Relaxed surfaces of U2BiSn5 (Pmmm)

Miller indices refer to the conventional cell with roughly a = 4.7 Å, b = 4.8 Å, c = 9.3 Å. A slab's termination, or an adsorbate's site, needn't be the most stable one. Unless it was free, the lattice is the bulk crystal's, which may come from another functional.

A (112) slab (3 Bi, 15 Sn and 6 U atoms), relaxed in RPBE:
24
Lattice="6.7236 0 0 -0.2023 11.5553 0 0 0 20.9641" pbc="T T F"
Bi 1.58 8.652 7.473
Sn 3.404 5.648 7.614
Sn 5.001 8.672 7.627
Sn 1.79 2.845 7.654
Sn 5.122 2.864 7.672
Sn -0.114 11.548 7.657
U 0.067 5.723 7.977
U 3.266 11.515 7.971
U 0.042 9.567 10.427
Sn 1.832 0.892 10.481
Sn 5.194 0.892 10.483
Sn 0.082 3.728 10.456
U 3.42 3.773 10.537
Sn 1.731 6.67 10.482
Bi 5.093 6.67 10.482
Sn 3.38 9.612 10.507
U 0.198 1.826 12.993
U 3.396 7.616 12.987
Sn 3.577 1.792 13.307
Sn 5.186 4.668 13.335
Sn 0.059 7.691 13.35
Sn 1.673 10.495 13.309
Sn 5.066 10.476 13.292
Bi 1.883 4.688 13.492

A (112) slab with H added as an adsorbate (3 Bi, 1 H, 15 Sn and 6 U atoms, net moment 0.4 μB), relaxed in RPBE with the first 16 atoms held:
25
Lattice="6.7236 0 0 -0.2023 11.5553 0 0 0 20.9641" pbc="T T F"
Bi 1.58 8.652 6.223
Sn 1.79 2.845 6.404
Sn 5.122 2.864 6.422
Sn 3.404 5.648 6.364
Sn 5.001 8.672 6.377
Sn -0.114 11.548 6.407
U 0.067 5.723 6.727
U 3.266 11.515 6.721
Sn 1.832 0.892 9.231
Sn 5.194 0.892 9.233
Sn 0.082 3.728 9.206
Sn 1.731 6.67 9.232
Bi 5.093 6.67 9.232
U 0.042 9.567 9.177
U 3.42 3.773 9.287
Sn 3.38 9.612 9.257
U 0.195 1.823 11.74
U 3.393 7.619 11.808
Sn 3.567 1.79 12.049
Sn 1.682 10.495 12.044
Sn 5.053 10.475 12.026
Sn 5.191 4.66 12.069
Sn 0.047 7.665 12.09
Bi 1.87 4.687 12.211
H 3.339 7.622 13.841

A (112) slab with CO added as an adsorbate (3 Bi, 1 C, 1 O, 15 Sn and 6 U atoms, net moment 0.1 μB), relaxed in RPBE with the first 16 atoms held:
26
Lattice="6.7236 0 0 -0.2023 11.5553 0 0 0 20.9641" pbc="T T F"
Bi 1.58 8.652 6.223
Sn 1.79 2.845 6.404
Sn 5.122 2.864 6.422
Sn 3.404 5.648 6.364
Sn 5.001 8.672 6.377
Sn -0.114 11.548 6.407
U 0.067 5.723 6.727
U 3.266 11.515 6.721
Sn 1.832 0.892 9.231
Sn 5.194 0.892 9.233
Sn 0.082 3.728 9.206
Sn 1.731 6.67 9.232
Bi 5.093 6.67 9.232
U 0.042 9.567 9.177
U 3.42 3.773 9.287
Sn 3.38 9.612 9.257
U 0.195 1.825 11.743
U 3.381 7.662 11.8
Sn 1.676 10.511 12.032
Sn 5.054 10.485 12.031
Sn 3.573 1.794 12.057
Sn 5.191 4.667 12.076
Sn 0.047 7.663 12.099
Bi 1.882 4.692 12.222
C 3.215 8.274 14.16
O 3.157 8.515 15.294
